Relaxed crystal structures

TlHf2Se6 (Immm), relaxed in r2SCAN+rVV10:
{"group": "Immm", "cell": {"a": 3.724, "b": 5.333, "c": 22.235}, "sites": [["Tl", "2a", 0, 0, 0], ["Hf", "4i", 0, 0, 0.1817], ["Se", "4j", 0.5, 0, 0.2702], ["Se", "8l", 0, 0.2515, 0.3878]]}

SrHf2Se4 (P2/m), relaxed in r2SCAN+rVV10:
{"group": "P2/m", "cell": {"a": 6.456, "b": 3.844, "c": 7.561, "beta": 107.09}, "sites": [["Hf", "1a", 0, 0, 0], ["Hf", "1e", 0.5, 0.5, 0], ["Sr", "1f", 0, 0.5, 0.5], ["Se", "2m", 0.732, 0, 0.2201], ["Se", "2n", 0.2445, 0.5, 0.2181]]}

Sc3Hf2Se6 (C2/m), relaxed in r2SCAN+rVV10:
{"group": "C2/m", "cell": {"a": 6.562, "b": 11.283, "c": 6.653, "beta": 108.2}, "sites": [["Sc", "4g", 0, 0.1658, 0], ["Sc", "2c", 0, 0, 0.5], ["Hf", "4h", 0, 0.3491, 0.5], ["Se", "4i", 0.2538, 0, 0.2307], ["Se", "8j", 0.2521, 0.332, 0.2545]]}

Sc3HfSe5 (Cm), relaxed in r2SCAN+rVV10:
{"group": "Cm", "cell": {"a": 11.991, "b": 5.389, "c": 8.46, "beta": 134.86}, "sites": [["Hf", "2a", 0.4, 0, 0.2], ["Sc", "2a", 0.7988, 0, 0.3961], ["Sc", "2a", 0.2038, 0, 0.6041], ["Sc", "2a", 0.6041, 0, 0.8121], ["Se", "2a", 0.5005, 0, 0.0042], ["Se", "2a", 0.9073, 0, 0.1997], ["Se", "2a", 0.2978, 0, 0.3956], ["Se", "2a", 0.7043, 0, 0.6093], ["Se", "2a", 0.0969, 0, 0.8021]]}

Sc3HfSe5 (Cm), relaxed in r2SCAN+rVV10:
{"group": "Cm", "cell": {"a": 12.723, "b": 3.797, "c": 9.297, "beta": 119.86}, "sites": [["Hf", "2a", 0.2, 0, 0.8], ["Sc", "2a", 0.3983, 0, 0.6011], ["Sc", "2a", 0.6004, 0, 0.3971], ["Sc", "2a", 0.7991, 0, 0.1877], ["Se", "2a", 0.1981, 0, 0.2934], ["Se", "2a", 0.4009, 0, 0.0918], ["Se", "2a", 0.5981, 0, 0.8987], ["Se", "2a", 0.8033, 0, 0.7054], ["Se", "2a", -0.0016, 0, 0.4963]]}

Sc2HfSe4 (P2/m), relaxed in r2SCAN+rVV10:
{"group": "P2/m", "cell": {"a": 6.578, "b": 3.795, "c": 6.494, "beta": 108.24}, "sites": [["Sc", "1a", 0, 0, 0], ["Sc", "1e", 0.5, 0.5, 0], ["Hf", "1f", 0, 0.5, 0.5], ["Se", "2m", 0.7427, 0, 0.2594], ["Se", "2n", 0.2507, 0.5, 0.253]]}

Lu2HfSe4 (Cmmm), relaxed in r2SCAN+rVV10:
{"group": "Cmmm", "cell": {"a": 7.941, "b": 10.904, "c": 3.84}, "sites": [["Hf", "2a", 0, 0, 0], ["Lu", "4f", 0.25, 0.25, 0.5], ["Se", "4h", 0.2433, 0, 0.5], ["Se", "4i", 0, 0.2537, 0]]}

Sc2HfSe3S (Amm2), relaxed in r2SCAN+rVV10:
{"group": "Amm2", "cell": {"a": 3.748, "b": 10.426, "c": 7.73}, "sites": [["Hf", "2a", 0, 0, 0], ["Sc", "4e", 0.5, 0.2439, 0.2421], ["S", "2b", 0.5, 0, 0.2283], ["Se", "2b", 0.5, 0, 0.7484], ["Se", "4d", 0, 0.2617, -0.0065]]}

BaHf2Se4 (P2/m), relaxed in r2SCAN+rVV10:
{"group": "P2/m", "cell": {"a": 6.459, "b": 3.873, "c": 7.972, "beta": 106.55}, "sites": [["Hf", "1a", 0, 0, 0], ["Hf", "1e", 0.5, 0.5, 0], ["Ba", "1f", 0, 0.5, 0.5], ["Se", "2m", 0.7275, 0, 0.2058], ["Se", "2n", 0.2408, 0.5, 0.2055]]}

Sc2HfSe4 (P2/c), relaxed in r2SCAN+rVV10:
{"group": "P2/c", "cell": {"a": 6.628, "b": 7.593, "c": 6.518, "beta": 109.63}, "sites": [["Hf", "2e", 0, 0.1193, 0.25], ["Sc", "2e", 0, 0.6201, 0.25], ["Sc", "2f", 0.5, 0.8729, 0.25], ["Se", "4g", 0.256, 0.8662, 0.508], ["Se", "4g", 0.251, 0.3727, 0.4975]]}
